Relaxed structures from a DFT study of these cases:
- bis(cyclopentadienyl)ruthenium adsorbed on Si(100)-(2×1), with one H on each dimer atom
- the reaction Si-H* + RuCp2 → Si-Ru(C5H5)* + CpH (RuCp2 = bis(cyclopentadienyl)ruthenium) on Si(100)-(2×1), with one H on each dimer atom
- the reaction RuCp2 → Ru(C5H5)* + C5H5* (with further changes of bonds, opening one of the surface's Si-Si bonds; RuCp2 = bis(cyclopentadienyl)ruthenium) on Si(100)-(2×1), with one H on each dimer atom

They can include metastable forms and reference structures, such as a clean host or a free molecule. Learned potentials proposed many of the starting structures, and made any amorphous part.

A slab (C10H34RuSi56), relaxed in r2SCAN+rVV10 with the first 32 atoms held:
101
Lattice="10.8715 0 0 0 10.8715 0 0 0 30" pbc="T T F"
H 0.806 0.806 6.006
H 6.239 0.804 6
H 1.912 1.912 6.006
H 7.35 1.914 6
H 3.524 3.524 6.006
H 8.957 3.522 6
H 4.63 4.63 6.006
H 10.068 4.632 6
H 0.804 6.239 6
H 6.242 6.242 6.006
H 7.348 7.348 6.006
H 1.914 7.35 6
H 3.522 8.957 6
H 8.959 8.959 6.006
H 4.632 10.068 6
H 10.066 10.066 6.006
Si 0 0 6.928
Si 5.436 0 6.928
Si 2.718 2.718 6.928
Si 8.154 2.718 6.928
Si 0 5.436 6.928
Si 5.436 5.436 6.928
Si 2.718 8.154 6.928
Si 8.154 8.154 6.928
Si 4.077 1.359 8.287
Si 9.513 1.359 8.287
Si 1.359 4.077 8.287
Si 6.795 4.077 8.287
Si 4.077 6.795 8.287
Si 9.513 6.795 8.287
Si 1.359 9.513 8.287
Si 6.795 9.513 8.287
Si 8.13 0.024 9.644
Si 5.459 2.695 9.643
Si 10.848 2.742 9.644
Si 8.178 5.412 9.644
Si 2.694 5.459 9.643
Si 0.024 8.13 9.644
Si 5.413 8.177 9.644
Si 2.741 10.849 9.644
Si 1.358 1.361 10.917
Si 4.077 4.077 10.916
Si 6.796 6.794 10.917
Si 9.513 9.513 10.916
Si 6.795 1.36 11.085
Si 9.513 4.077 11.086
Si 1.359 6.794 11.085
Si 4.077 9.513 11.083
Si 10.87 0.001 12.232
Si 2.717 2.719 12.232
Si 5.436 5.435 12.232
Si 8.155 8.153 12.232
Si 5.436 0 12.483
Si 8.154 2.718 12.488
Si 0 5.436 12.488
Si 2.718 8.154 12.484
Si 9.59 1.282 13.728
Si 3.999 1.436 13.722
Si 1.437 4 13.727
Si 6.717 4.154 13.727
Si 4.155 6.719 13.722
Si 9.436 6.873 13.727
Si 6.871 9.435 13.722
Si 1.283 9.591 13.722
Si 2.211 0.507 14.941
Si 0.509 2.21 14.945
Si 4.926 3.223 14.943
Si 3.228 4.931 14.943
Si 7.645 5.945 14.945
Si 5.943 7.647 14.941
Si 10.367 8.664 14.943
Si 8.659 10.362 14.943
H 2.59 0.129 16.336
H 0.128 2.591 16.337
H 5.295 2.837 16.337
H 2.859 5.317 16.337
H 8.026 5.564 16.336
H 5.565 8.025 16.336
H 10.753 8.295 16.337
H 8.272 10.731 16.337
H 8.216 2.788 16.506
H 10.806 5.375 16.511
C 8.226 2.795 17.587
C 10.796 5.365 17.592
H 9.766 1.247 18.09
H 1.472 3.826 18.099
H 6.683 4.337 18.098
H 9.251 6.906 18.099
C 9.047 1.979 18.424
C 7.414 3.615 18.429
C 0.739 4.544 18.432
C 9.973 6.176 18.431
Ru 9.511 4.077 18.791
C 8.742 2.295 19.783
C 7.733 3.307 19.786
C 0.418 4.848 19.79
C 10.277 5.856 19.79
H 9.194 1.846 20.654
H 7.288 3.756 20.66
H 0.864 4.396 20.662
H 9.824 6.301 20.662

A slab (C10H34RuSi56), relaxed in r2SCAN+rVV10 with the first 32 atoms held:
101
Lattice="10.8715 0 0 0 10.8715 0 0 0 30" pbc="T T F"
H 0.806 0.806 6.006
H 6.239 0.804 6
H 1.912 1.912 6.006
H 7.35 1.914 6
H 3.524 3.524 6.006
H 8.957 3.522 6
H 4.63 4.63 6.006
H 10.068 4.632 6
H 0.804 6.239 6
H 6.242 6.242 6.006
H 7.348 7.348 6.006
H 1.914 7.35 6
H 3.522 8.957 6
H 8.959 8.959 6.006
H 4.632 10.068 6
H 10.066 10.066 6.006
Si 0 0 6.928
Si 5.436 0 6.928
Si 2.718 2.718 6.928
Si 8.154 2.718 6.928
Si 0 5.436 6.928
Si 5.436 5.436 6.928
Si 2.718 8.154 6.928
Si 8.154 8.154 6.928
Si 4.077 1.359 8.287
Si 9.513 1.359 8.287
Si 1.359 4.077 8.287
Si 6.795 4.077 8.287
Si 4.077 6.795 8.287
Si 9.513 6.795 8.287
Si 1.359 9.513 8.287
Si 6.795 9.513 8.287
Si 8.13 0.023 9.644
Si 5.458 2.695 9.643
Si 10.849 2.742 9.644
Si 8.179 5.413 9.643
Si 2.694 5.458 9.644
Si 0.023 8.129 9.643
Si 5.413 8.178 9.643
Si 2.741 10.85 9.644
Si 1.36 1.361 10.919
Si 4.075 4.076 10.919
Si 6.798 6.797 10.915
Si 9.511 9.51 10.915
Si 6.794 1.36 11.084
Si 9.516 4.08 11.086
Si 1.357 6.792 11.086
Si 4.076 9.514 11.083
Si 2.717 2.719 12.24
Si 5.438 5.437 12.226
Si 8.155 8.153 12.236
Si 10.87 10.87 12.226
Si 5.434 0.002 12.485
Si 8.155 2.72 12.481
Si 0.001 5.435 12.496
Si 2.716 8.153 12.481
Si 9.589 1.282 13.715
Si 4.001 1.435 13.732
Si 1.438 3.998 13.74
Si 6.721 4.158 13.718
Si 4.155 6.719 13.715
Si 9.435 6.873 13.736
Si 6.87 9.438 13.724
Si 1.278 9.587 13.718
Si 2.207 0.498 14.941
Si 0.501 2.2 14.947
Si 4.938 3.229 14.94
Si 3.236 4.936 14.947
Si 7.638 5.948 14.947
Si 5.937 7.65 14.939
Si 10.36 8.67 14.947
Si 8.658 10.371 14.939
H 2.579 0.109 16.334
H 0.115 2.556 16.344
H 5.327 2.857 16.334
H 2.881 5.322 16.344
H 7.996 5.573 16.345
H 5.553 8.025 16.333
H 10.735 8.312 16.345
H 8.283 10.755 16.333
H 0.236 5.213 16.376
H 2.769 2.665 17.165
C 0.083 5.364 17.435
H 9.335 3.895 17.925
H 1.55 6.982 17.931
C 2.592 2.845 18.214
C 10.015 4.666 18.255
C 0.779 6.302 18.258
H 0.972 1.38 18.706
H 4.063 4.462 18.7
C 1.641 2.162 19.031
C 3.279 3.796 19.028
Ru 1.156 4.287 18.995
C 10.128 5.176 19.584
C 0.267 6.186 19.586
C 1.742 2.69 20.355
C 2.754 3.699 20.353
H 9.55 4.855 20.437
H 0.586 6.762 20.441
H 1.159 2.379 21.208
H 3.069 4.283 21.204

A slab (C10H34RuSi56), relaxed in r2SCAN+rVV10 with the first 32 atoms held:
101
Lattice="10.8715 0 0 0 10.8715 0 0 0 30" pbc="T T F"
H 0.806 0.806 6.006
H 6.239 0.804 6
H 1.912 1.912 6.006
H 7.35 1.914 6
H 3.524 3.524 6.006
H 8.957 3.522 6
H 4.63 4.63 6.006
H 10.068 4.632 6
H 0.804 6.239 6
H 6.242 6.242 6.006
H 7.348 7.348 6.006
H 1.914 7.35 6
H 3.522 8.957 6
H 8.959 8.959 6.006
H 4.632 10.068 6
H 10.066 10.066 6.006
Si 0 0 6.928
Si 5.436 0 6.928
Si 2.718 2.718 6.928
Si 8.154 2.718 6.928
Si 0 5.436 6.928
Si 5.436 5.436 6.928
Si 2.718 8.154 6.928
Si 8.154 8.154 6.928
Si 4.077 1.359 8.287
Si 9.513 1.359 8.287
Si 1.359 4.077 8.287
Si 6.795 4.077 8.287
Si 4.077 6.795 8.287
Si 9.513 6.795 8.287
Si 1.359 9.513 8.287
Si 6.795 9.513 8.287
Si 8.133 0.022 9.641
Si 5.458 2.696 9.64
Si 10.849 2.745 9.642
Si 8.18 5.416 9.646
Si 2.693 5.461 9.646
Si 0.027 8.127 9.647
Si 5.41 8.175 9.642
Si 2.738 10.848 9.646
Si 1.359 1.367 10.917
Si 4.078 4.077 10.914
Si 6.79 6.794 10.918
Si 9.514 9.51 10.916
Si 6.797 1.36 11.074
Si 9.534 4.096 11.086
Si 1.36 6.792 11.097
Si 4.06 9.492 11.083
Si 0.001 0.004 12.227
Si 2.714 2.731 12.235
Si 5.429 5.436 12.234
Si 8.153 8.15 12.231
Si 5.424 10.859 12.45
Si 8.168 2.733 12.454
Si 0.025 5.437 12.524
Si 2.719 8.127 12.517
Si 9.59 1.309 13.699
Si 4 1.417 13.685
Si 6.737 4.153 13.695
Si 9.436 6.887 13.745
Si 6.847 9.439 13.696
Si 1.262 9.585 13.733
Si 1.503 4.022 13.78
Si 4.141 6.654 13.771
Si 2.213 0.505 14.924
Si 0.516 2.215 14.928
Si 4.979 3.17 14.89
Si 7.637 5.945 14.94
Si 5.934 7.651 14.93
Si 10.289 8.736 14.944
Si 8.603 10.423 14.896
Si 3.29 4.88 15.146
H 1.944 7.181 15.545
H 0.165 5.184 15.993
H 5.464 2.647 16.204
H 2.6 0.135 16.324
H 0.135 2.56 16.335
H 8.002 5.555 16.338
H 5.582 8.047 16.329
H 8.226 10.801 16.293
H 10.556 8.476 16.383
C 1.572 6.84 16.501
C 0.605 5.819 16.75
H 3.957 6.192 16.818
H 3.032 2.4 17.41
Ru 2.759 5.362 17.435
H 5.218 3.923 17.841
C 1.834 7.422 17.774
H 2.503 8.256 17.934
C 10.855 6.105 18.042
C 3.101 3.243 18.081
C 4.261 4.032 18.322
H 10.014 5.563 18.451
C 0.718 7.067 18.656
H 1.072 3.292 19.024
C 2.073 3.692 18.974
C 3.915 5.027 19.283
C 2.572 4.77 19.714
H 4.577 5.782 19.678
H 0.576 7.456 19.654
H 2.018 5.358 20.428

A slab (C10H34RuSi56), relaxed in r2SCAN+rVV10 with the first 32 atoms held:
101
Lattice="10.8715 0 0 0 10.8715 0 0 0 30" pbc="T T F"
H 0.806 0.806 6.006
H 6.239 0.804 6
H 1.912 1.912 6.006
H 7.35 1.914 6
H 3.524 3.524 6.006
H 8.957 3.522 6
H 4.63 4.63 6.006
H 10.068 4.632 6
H 0.804 6.239 6
H 6.242 6.242 6.006
H 7.348 7.348 6.006
H 1.914 7.35 6
H 3.522 8.957 6
H 8.959 8.959 6.006
H 4.632 10.068 6
H 10.066 10.066 6.006
Si 0 0 6.928
Si 5.436 0 6.928
Si 2.718 2.718 6.928
Si 8.154 2.718 6.928
Si 0 5.436 6.928
Si 5.436 5.436 6.928
Si 2.718 8.154 6.928
Si 8.154 8.154 6.928
Si 4.077 1.359 8.287
Si 9.513 1.359 8.287
Si 1.359 4.077 8.287
Si 6.795 4.077 8.287
Si 4.077 6.795 8.287
Si 9.513 6.795 8.287
Si 1.359 9.513 8.287
Si 6.795 9.513 8.287
Si 8.13 0.023 9.644
Si 5.458 2.695 9.643
Si 10.849 2.742 9.644
Si 8.179 5.413 9.643
Si 2.694 5.458 9.644
Si 0.023 8.129 9.643
Si 5.413 8.178 9.643
Si 2.741 10.85 9.643
Si 1.36 1.361 10.919
Si 4.075 4.076 10.919
Si 6.798 6.796 10.915
Si 9.511 9.51 10.916
Si 6.794 1.36 11.084
Si 9.516 4.08 11.086
Si 1.357 6.792 11.086
Si 4.076 9.514 11.083
Si 2.717 2.719 12.24
Si 5.438 5.437 12.226
Si 8.155 8.152 12.236
Si -0.001 10.87 12.226
Si 5.434 0.001 12.485
Si 8.155 2.72 12.481
Si 0.001 5.435 12.496
Si 2.716 8.153 12.481
Si 9.589 1.282 13.715
Si 4.001 1.435 13.732
Si 1.438 3.998 13.741
Si 6.722 4.158 13.718
Si 4.155 6.718 13.715
Si 9.435 6.873 13.737
Si 6.87 9.438 13.724
Si 1.278 9.587 13.719
Si 2.207 0.498 14.941
Si 0.501 2.201 14.948
Si 4.939 3.229 14.94
Si 3.237 4.935 14.947
Si 7.638 5.947 14.947
Si 5.937 7.65 14.939
Si 10.36 8.671 14.947
Si 8.658 10.371 14.939
H 2.58 0.109 16.334
H 0.115 2.557 16.345
H 5.328 2.856 16.333
H 2.883 5.319 16.344
H 7.998 5.571 16.345
H 5.553 8.025 16.333
H 10.734 8.313 16.345
H 8.282 10.755 16.333
H 0.232 5.201 16.376
H 2.772 2.654 17.178
C 0.094 5.371 17.434
H 1.585 6.981 17.884
H 9.341 3.925 17.969
C 2.601 2.848 18.226
C 0.81 6.315 18.232
C 10.031 4.696 18.277
H 0.971 1.402 18.743
H 4.084 4.46 18.686
C 3.299 3.803 19.026
Ru 1.178 4.31 18.998
C 1.649 2.181 19.056
C 10.167 5.225 19.597
C 0.316 6.226 19.569
C 1.759 2.725 20.373
C 2.778 3.727 20.354
H 0.653 6.812 20.409
H 9.599 4.923 20.463
H 1.175 2.431 21.231
H 3.099 4.321 21.196

A slab (C10H34RuSi56), relaxed in r2SCAN+rVV10 with the first 32 atoms held:
101
Lattice="10.8715 0 0 0 10.8715 0 0 0 30" pbc="T T F"
H 0.806 0.806 6.006
H 6.239 0.804 6
H 1.912 1.912 6.006
H 7.35 1.914 6
H 3.524 3.524 6.006
H 8.957 3.522 6
H 4.63 4.63 6.006
H 10.068 4.632 6
H 0.804 6.239 6
H 6.242 6.242 6.006
H 7.348 7.348 6.006
H 1.914 7.35 6
H 3.522 8.957 6
H 8.959 8.959 6.006
H 4.632 10.068 6
H 10.066 10.066 6.006
Si 0 0 6.928
Si 5.436 0 6.928
Si 2.718 2.718 6.928
Si 8.154 2.718 6.928
Si 0 5.436 6.928
Si 5.436 5.436 6.928
Si 2.718 8.154 6.928
Si 8.154 8.154 6.928
Si 4.077 1.359 8.287
Si 9.513 1.359 8.287
Si 1.359 4.077 8.287
Si 6.795 4.077 8.287
Si 4.077 6.795 8.287
Si 9.513 6.795 8.287
Si 1.359 9.513 8.287
Si 6.795 9.513 8.287
Si 8.131 0.022 9.644
Si 5.459 2.694 9.644
Si 10.849 2.743 9.643
Si 8.178 5.414 9.644
Si 2.693 5.459 9.644
Si 0.023 8.13 9.644
Si 5.414 8.177 9.643
Si 2.742 10.849 9.644
Si 1.361 1.363 10.915
Si 4.075 4.076 10.916
Si 6.797 6.796 10.918
Si 9.512 9.511 10.919
Si 6.796 1.358 11.084
Si 9.516 4.081 11.086
Si 1.357 6.793 11.086
Si 4.078 9.512 11.083
Si 0.002 0.003 12.225
Si 2.717 2.719 12.236
Si 5.435 5.435 12.227
Si 8.155 8.153 12.24
Si 8.157 2.72 12.48
Si 0 5.437 12.496
Si 2.718 8.152 12.482
Si 5.437 10.87 12.485
Si 9.595 1.287 13.717
Si 4.003 1.434 13.725
Si 1.439 4 13.737
Si 6.719 4.154 13.716
Si 4.152 6.714 13.72
Si 9.435 6.875 13.741
Si 6.871 9.437 13.732
Si 1.283 9.592 13.714
Si 2.214 0.502 14.94
Si 0.512 2.204 14.947
Si 4.937 3.221 14.939
Si 3.236 4.924 14.948
Si 7.639 5.936 14.949
Si 5.936 7.643 14.943
Si 10.372 8.674 14.946
Si 8.665 10.375 14.939
H 2.587 0.116 16.335
H 0.135 2.564 16.344
H 5.321 2.846 16.333
H 2.879 5.298 16.346
H 7.996 5.548 16.345
H 5.549 8.014 16.337
H 10.753 8.321 16.344
H 8.293 10.764 16.333
H 10.671 5.69 16.382
H 8.098 8.201 17.16
C 10.848 5.567 17.441
H 1.566 7.087 17.869
H 9.43 3.926 18
C 0.913 6.306 18.227
C 8.296 8.046 18.21
C 10.191 4.631 18.297
H 9.889 9.557 18.648
H 6.872 6.405 18.749
Ru 9.777 6.653 18.997
C 9.243 8.767 18.999
C 7.643 7.096 19.053
C 10.724 4.789 19.613
C 0.837 5.824 19.57
C 9.176 8.262 20.333
H 1.422 6.179 20.404
C 8.187 7.231 20.367
H 10.434 4.226 20.487
H 7.902 6.654 21.234
H 9.767 8.602 21.17

A slab (C10H34RuSi56), relaxed in r2SCAN+rVV10 with the first 32 atoms held:
101
Lattice="10.8715 0 0 0 10.8715 0 0 0 30" pbc="T T F"
H 0.806 0.806 6.006
H 6.239 0.804 6
H 1.912 1.912 6.006
H 7.35 1.914 6
H 3.524 3.524 6.006
H 8.957 3.522 6
H 4.63 4.63 6.006
H 10.068 4.632 6
H 0.804 6.239 6
H 6.242 6.242 6.006
H 7.348 7.348 6.006
H 1.914 7.35 6
H 3.522 8.957 6
H 8.959 8.959 6.006
H 4.632 10.068 6
H 10.066 10.066 6.006
Si 0 0 6.928
Si 5.436 0 6.928
Si 2.718 2.718 6.928
Si 8.154 2.718 6.928
Si 0 5.436 6.928
Si 5.436 5.436 6.928
Si 2.718 8.154 6.928
Si 8.154 8.154 6.928
Si 4.077 1.359 8.287
Si 9.513 1.359 8.287
Si 1.359 4.077 8.287
Si 6.795 4.077 8.287
Si 4.077 6.795 8.287
Si 9.513 6.795 8.287
Si 1.359 9.513 8.287
Si 6.795 9.513 8.287
Si 8.135 0.019 9.647
Si 5.46 2.694 9.631
Si 10.86 2.715 9.649
Si 8.17 5.439 9.644
Si 2.687 5.467 9.638
Si 0.021 8.133 9.649
Si 5.439 8.166 9.649
Si 2.715 10.855 9.644
Si 4.076 4.078 10.891
Si 9.514 9.512 10.938
Si 1.318 1.309 10.984
Si 9.524 4.091 11.027
Si 6.845 6.836 10.983
Si 4.062 9.501 11.028
Si 6.794 1.36 11.067
Si 1.355 6.799 11.087
Si 2.717 2.714 12.204
Si 5.44 5.437 12.204
Si 8.167 2.761 12.414
Si 8.223 8.203 12.359
Si 10.823 10.802 12.359
Si 5.394 10.859 12.414
Si 10.852 5.426 12.458
Si 2.727 8.174 12.459
Si 4.004 1.427 13.676
Si 9.522 1.357 13.73
Si 1.444 4.007 13.683
Si 6.727 4.15 13.676
Si 4.147 6.71 13.682
Si 6.798 9.504 13.73
Si 9.524 6.851 13.818
Si 1.302 9.502 13.82
Si 2.23 0.514 14.912
Si 0.516 2.234 14.906
Si 4.957 3.197 14.887
Si 3.265 4.889 14.884
Si 7.64 5.924 14.912
Si 5.919 7.638 14.905
H 1.367 6.79 15.049
Si 8.038 0.118 15.077
H 9.625 9.395 15.052
Si 0.308 7.844 15.249
H 7.167 0.989 15.924
C 9.213 9.81 15.983
H 2.628 0.22 16.326
H 0.188 2.63 16.313
H 5.319 2.835 16.291
H 2.956 5.2 16.308
H 7.935 5.527 16.326
H 5.521 7.965 16.312
H 0.208 0.134 16.605
H 8.001 7.955 16.607
C 8.728 8.7 16.89
C 10.327 10.287 16.89
H 0.759 5.464 17.094
H 2.68 7.38 17.132
Ru 10.777 8.23 17.638
C 0.855 6.253 17.823
C 1.877 7.272 17.843
C 8.908 9.103 18.238
C 9.924 10.11 18.238
C 0.027 6.442 18.959
C 1.668 8.076 18.992
H 8.41 8.694 19.106
H 10.339 10.604 19.105
H 10.043 5.841 19.222
H 2.267 8.925 19.285
C 0.528 7.566 19.681
H 0.1 7.977 20.583

A slab (C5H28RuSi56), relaxed in r2SCAN+rVV10 with the first 32 atoms held:
90
Lattice="10.8715 0 0 0 10.8715 0 0 0 30" pbc="T T F"
H 0.806 0.806 6.006
H 6.239 0.804 6
H 1.912 1.912 6.006
H 7.35 1.914 6
H 3.524 3.524 6.006
H 8.957 3.522 6
H 4.63 4.63 6.006
H 10.068 4.632 6
H 0.804 6.239 6
H 6.242 6.242 6.006
H 7.348 7.348 6.006
H 1.914 7.35 6
H 3.522 8.957 6
H 8.959 8.959 6.006
H 4.632 10.068 6
H 10.066 10.066 6.006
Si 0 0 6.928
Si 5.436 0 6.928
Si 2.718 2.718 6.928
Si 8.154 2.718 6.928
Si 0 5.436 6.928
Si 5.436 5.436 6.928
Si 2.718 8.154 6.928
Si 8.154 8.154 6.928
Si 4.077 1.359 8.287
Si 9.513 1.359 8.287
Si 1.359 4.077 8.287
Si 6.795 4.077 8.287
Si 4.077 6.795 8.287
Si 9.513 6.795 8.287
Si 1.359 9.513 8.287
Si 6.795 9.513 8.287
Si 8.128 0.025 9.648
Si 5.457 2.703 9.647
Si 10.847 2.745 9.643
Si 8.175 5.419 9.644
Si 0.018 8.135 9.646
Si 5.417 8.175 9.646
Si 2.751 10.832 9.624
Si 2.691 5.456 9.65
Si 1.342 1.313 10.874
Si 4.066 4.072 10.932
Si 6.79 6.791 10.928
Si 9.506 9.512 10.925
Si 6.797 1.372 11.088
Si 9.508 4.084 11.089
Si 1.365 6.809 11.091
Si 4.081 9.517 11.081
Si 10.864 0.008 12.23
Si 2.729 2.613 12.185
Si 8.149 8.155 12.243
Si 5.409 5.454 12.251
Si 5.433 0.012 12.481
Si 8.156 2.736 12.492
Si 10.844 5.47 12.494
Si 2.715 8.176 12.489
Si 1.615 4.093 13.534
Si 9.653 1.359 13.715
Si 6.705 4.17 13.726
Si 4.152 6.772 13.744
Si 6.892 9.478 13.718
Si 1.286 9.616 13.725
Si 3.998 1.425 13.754
Si 9.427 6.897 13.774
Si 4.897 3.263 14.928
Si 3.232 4.968 14.88
Si 7.608 5.97 14.948
Si 5.945 7.711 14.944
Si 10.355 8.723 14.94
Si 8.676 10.446 14.908
Si 2.195 0.526 14.965
Si 0.448 2.18 15.221
Ru 1.019 4.473 15.829
H 2.633 0.071 16.324
H 5.277 2.871 16.322
H 5.582 8.081 16.347
H 8.287 10.81 16.305
H 7.938 5.578 16.353
H 10.723 8.398 16.352
H 10.703 1.609 16.476
H 9.961 6.272 17.14
H 1.68 6.932 17.344
C 10.761 5.591 17.387
C 1.267 5.945 17.481
C 10.609 4.202 17.636
H 9.682 3.653 17.66
C 1.997 4.745 17.735
C 1.054 3.664 17.818
H 3.061 4.66 17.887
H 1.299 2.637 18.041

A slab (C5H28RuSi56), relaxed in r2SCAN+rVV10 with the first 32 atoms held:
90
Lattice="10.8715 0 0 0 10.8715 0 0 0 30" pbc="T T F"
H 0.806 0.806 6.006
H 6.239 0.804 6
H 1.912 1.912 6.006
H 7.35 1.914 6
H 3.524 3.524 6.006
H 8.957 3.522 6
H 4.63 4.63 6.006
H 10.068 4.632 6
H 0.804 6.239 6
H 6.242 6.242 6.006
H 7.348 7.348 6.006
H 1.914 7.35 6
H 3.522 8.957 6
H 8.959 8.959 6.006
H 4.632 10.068 6
H 10.066 10.066 6.006
Si 0 0 6.928
Si 5.436 0 6.928
Si 2.718 2.718 6.928
Si 8.154 2.718 6.928
Si 0 5.436 6.928
Si 5.436 5.436 6.928
Si 2.718 8.154 6.928
Si 8.154 8.154 6.928
Si 4.077 1.359 8.287
Si 9.513 1.359 8.287
Si 1.359 4.077 8.287
Si 6.795 4.077 8.287
Si 4.077 6.795 8.287
Si 9.513 6.795 8.287
Si 1.359 9.513 8.287
Si 6.795 9.513 8.287
Si 8.132 0.027 9.646
Si 10.851 2.739 9.644
Si 2.699 5.449 9.647
Si 8.172 5.413 9.64
Si 0.022 8.141 9.638
Si 5.415 8.172 9.64
Si 2.745 10.84 9.631
Si 5.452 2.706 9.661
Si 1.359 1.335 10.9
Si 6.784 6.784 10.921
Si 9.511 9.516 10.923
Si 4.038 4.051 10.96
Si 6.814 1.374 11.094
Si 9.515 4.09 11.076
Si 1.358 6.799 11.062
Si 4.083 9.511 11.071
Si 0.009 0.006 12.233
Si 8.144 8.155 12.225
Si 2.658 2.677 12.275
Si 5.415 5.434 12.25
Si 5.441 0.002 12.464
Si 8.195 2.729 12.506
Si 10.865 5.465 12.459
Si 2.72 8.147 12.464
Si 3.994 1.396 13.719
Si 1.445 4.08 13.684
Si 6.726 4.16 13.727
Si 4.184 6.785 13.75
Si 9.431 6.882 13.717
Si 6.891 9.469 13.709
Si 1.291 9.572 13.703
Si 9.679 1.328 13.755
Si 3.274 4.921 14.762
Si 4.928 3.188 14.913
Si 7.639 5.963 14.943
Si 10.353 8.689 14.921
Si 8.674 10.411 14.908
Si 2.298 0.395 14.986
Si 5.977 7.705 14.957
Si 0.474 1.923 15.37
Ru 1.608 3.863 16.127
H 5.278 2.851 16.327
H 8.024 5.588 16.341
H 10.728 8.338 16.326
H 2.781 10.76 16.308
H 8.284 10.758 16.308
H 10.604 6.044 16.42
H 5.607 8.077 16.356
H 10.694 1.267 16.569
C 0.348 5.372 16.998
H 2.239 6.536 17.293
H 9.841 3.646 17.373
C 10.813 4.095 17.511
C 1.671 5.638 17.476
C 1.037 3.543 18.233
C 2.108 4.496 18.199
H 3.082 4.367 18.645
H 1.055 2.582 18.723

A slab (C10H34RuSi56), relaxed in r2SCAN+rVV10 with the first 32 atoms held:
101
Lattice="10.8715 0 0 0 10.8715 0 0 0 30" pbc="T T F"
H 0.806 0.806 6.005
H 6.239 0.804 6
H 1.912 1.912 6.005
H 7.35 1.914 6
H 3.524 3.524 6.005
H 8.957 3.522 6
H 4.63 4.63 6.005
H 10.068 4.632 6
H 0.804 6.239 6
H 6.242 6.242 6.005
H 7.348 7.348 6.005
H 1.914 7.35 6
H 3.522 8.957 6
H 8.959 8.959 6.005
H 4.632 10.068 6
H 10.066 10.066 6.005
Si 0 0 6.928
Si 5.436 0 6.928
Si 2.718 2.718 6.928
Si 8.154 2.718 6.928
Si 0 5.436 6.928
Si 5.436 5.436 6.928
Si 2.718 8.154 6.928
Si 8.154 8.154 6.928
Si 4.077 1.359 8.287
Si 9.513 1.359 8.287
Si 1.359 4.077 8.287
Si 6.795 4.077 8.287
Si 4.077 6.795 8.287
Si 9.513 6.795 8.287
Si 1.359 9.513 8.287
Si 6.795 9.513 8.287
Si 8.134 0.004 9.634
Si 10.853 2.738 9.636
Si 8.191 5.391 9.621
Si 5.403 8.183 9.644
Si 2.719 10.86 9.623
Si 5.437 2.735 9.67
Si 2.711 5.461 9.654
Si 0.045 8.119 9.671
Si 1.348 1.358 10.921
Si 6.795 6.756 10.864
Si 9.49 9.479 10.931
Si 6.775 1.34 11.037
Si 4.1 4.161 11.009
Si 9.529 4.069 11.071
Si 1.449 6.819 11.125
Si 4.032 9.538 11.054
Si 2.719 2.726 12.228
Si 8.092 8.095 12.216
Si 10.834 10.863 12.224
Si 8.144 2.666 12.41
Si 0.042 5.447 12.442
Si 5.461 5.581 12.36
Si 5.414 10.861 12.435
Si 2.832 8.175 12.585
Si 6.751 4.104 13.647
Si 6.535 9.15 13.627
Si 9.439 1.165 13.707
Si 3.97 1.425 13.724
Si 1.378 3.942 13.702
Si 9.441 6.822 13.672
Si 1.241 9.582 13.712
Si 4.681 7.241 13.941
Si 8.384 10.188 14.845
Si 2.137 0.52 14.932
Si 0.369 2.153 14.902
Si 10.258 8.655 14.895
Si 5.051 3.171 14.964
Si 8.057 5.466 14.989
Si 3.053 4.532 15.287
H 8.926 4.631 15.884
H 2.363 8.473 15.944
Ru 4.31 6.35 16.14
H 7.072 8.181 16.214
H 2.51 0.158 16.337
H 0.04 2.575 16.298
H 5.508 2.684 16.301
H 10.598 8.299 16.311
H 8.084 10.606 16.252
Si 6.681 6.754 16.428
H 2.474 3.785 16.46
C 2.817 7.815 16.668
H 1.353 6.131 16.809
C 2.294 6.563 17.116
H 4.614 8.97 17.329
C 4.006 8.082 17.416
H 8.641 6.419 17.712
C 3.172 6.056 18.123
C 7.616 6.39 18.111
H 7.299 4.142 18.188
C 4.214 6.987 18.318
H 3.067 5.109 18.63
C 7.264 5.085 18.715
H 5.019 6.9 19.03
H 7.649 8.417 19.128
C 7.441 7.36 19.215
C 6.884 5.286 20.002
C 7.01 6.696 20.318
H 6.545 4.525 20.692
H 6.784 7.137 21.279
